Relaxed point defects in CaP2O6 (P21/c)

Each is one defect in a periodic cell, named by the atoms that it adds and removes. Nearby atoms may have rearranged, and its site needn't be the most stable one. Unless it was free, the lattice is the bulk crystal's, which may come from another functional.

One O vacancy (Ca16O95P32), relaxed in r2SCAN:
143
Lattice="7.0016 -7.732 0.0003 7.0016 7.732 0.0003 13.8884 0 16.9878" pbc="T T T"
O 11.102 2.569 0.569
O 4.043 2.721 0.551
O 6.521 -5.821 0.687
P 8.069 -5.431 0.656
O 6.398 1.902 0.714
P 7.935 2.297 0.651
O 5.638 -2.489 0.812
O 5.637 5.263 0.816
O 8.814 -6.75 1.164
O 8.641 0.969 1.186
P 5.069 2.22 1.521
P 12.197 2.171 1.51
O 8.287 -4.277 1.583
O 8.201 3.446 1.571
Ca 10.295 4.684 1.75
Ca 10.327 -2.963 1.764
O 11.972 0.677 2.009
O 4.696 0.752 1.962
O 8.541 -1.337 2.071
O 8.537 6.387 2.052
P 8.519 0.09 2.515
P 15.803 0.067 2.51
O 5.284 3.144 2.679
O 12.362 3.116 2.658
Ca 6.87 -2.832 2.908
Ca 6.856 4.911 2.919
O 4.395 -1.457 3.018
O 11.579 -1.472 3.128
P 3.967 -0.027 3.18
P 11.4 -0.006 3.334
O 9.868 0.439 3.28
O 7.392 0.548 3.372
O 14.828 0.673 3.463
O 9.055 -3.222 3.945
O 9.049 4.439 3.935
O 4.256 0.642 4.476
O 11.94 0.613 4.572
P 9.533 -3.836 5.208
O 13.542 -3.338 5.18
P 9.569 3.853 5.195
O 11.102 4.284 5.233
O 13.552 4.418 5.167
O 11.08 -3.445 5.258
O 9.381 2.39 5.432
O 9.29 -5.281 5.464
Ca 7.162 1.1 5.623
Ca 14.127 1.062 5.61
O 8.69 -0.664 5.854
O 15.619 -0.743 5.861
P 12.413 -3.806 6.022
P 12.434 3.957 6.026
O 12.393 -5.251 6.418
O 16.043 -3.171 6.527
O 9.023 -3.1 6.534
O 12.418 2.533 6.483
Ca 17.574 0.878 6.723
Ca 10.666 0.878 6.761
O 12.682 7.332 6.827
O 12.696 -0.451 6.932
P 15.814 -1.676 7.011
P 8.832 -1.606 7.009
O 12.32 4.854 7.346
O 12.308 -2.948 7.372
O 8.32 1.392 7.721
O 15.313 1.359 7.727
P 12.95 6.244 7.823
O 14.513 -1.91 7.879
P 12.959 -1.574 7.882
O 16.914 -1.262 7.938
O 14.51 5.943 7.853
O 9.926 -1.222 7.954
P 14.923 -6.175 9.145
O 13.368 -5.845 9.136
O 10.963 1.246 9.089
O 17.96 1.27 9.066
P 14.923 1.54 9.149
O 13.366 1.86 9.147
O 19.551 -1.295 9.242
O 12.567 -1.406 9.307
O 15.566 2.915 9.645
O 15.579 -4.812 9.653
P 12.064 1.65 10.019
P 19.059 1.668 9.999
O 15.186 -7.296 10.097
O 15.194 0.429 10.111
Ca 10.262 -0.872 10.277
Ca 17.267 -0.864 10.254
O 15.495 -2.494 10.52
O 11.854 3.147 10.491
O 18.85 3.164 10.483
O 15.477 5.229 10.527
P 15.466 -3.917 10.976
P 15.454 3.802 10.974
O 12.245 0.712 11.17
O 19.24 0.731 11.152
Ca 13.804 -1.051 11.43
Ca 20.797 -1.025 11.416
O 18.554 -2.397 11.568
O 18.526 5.331 11.608
O 14.336 -4.362 11.829
O 16.793 -4.258 11.765
P 18.335 -3.853 11.814
O 14.33 3.347 11.83
O 16.782 3.455 11.761
P 18.322 3.869 11.818
O 16.018 -0.64 12.438
O 23.023 -0.608 12.431
O 18.828 -4.457 13.077
O 18.82 3.244 13.07
O 13.509 -0.521 13.683
O 20.51 -0.486 13.68
O 18.058 -0.418 13.736
P 16.516 -0.013 13.688
P 23.52 0.007 13.688
O 18.054 7.311 13.755
O 16.304 1.447 13.905
O 23.325 1.47 13.907
Ca 21.049 -4.911 14.094
Ca 21.024 2.818 14.087
O 15.578 -3.161 14.346
O 22.591 -3.138 14.35
P 12.382 -0.067 14.536
P 19.375 -0.062 14.538
O 19.357 -6.369 14.97
O 16.003 -0.731 15.023
O 22.975 -0.699 15.013
O 19.33 1.361 14.995
Ca 17.587 -4.75 15.241
Ca 17.569 3.005 15.23
O 19.66 -3.452 15.428
O 19.646 4.299 15.424
P 15.771 -2.226 15.497
P 22.774 -2.195 15.498
O 19.261 -0.964 15.854
O 19.276 6.789 15.869
O 22.304 -5.255 16.206
O 22.205 2.447 16.21
O 16.872 -2.651 16.421
O 23.881 -2.587 16.424
P 19.919 -2.325 16.375
O 21.472 -1.983 16.37
P 19.918 5.417 16.378
O 21.477 5.735 16.371
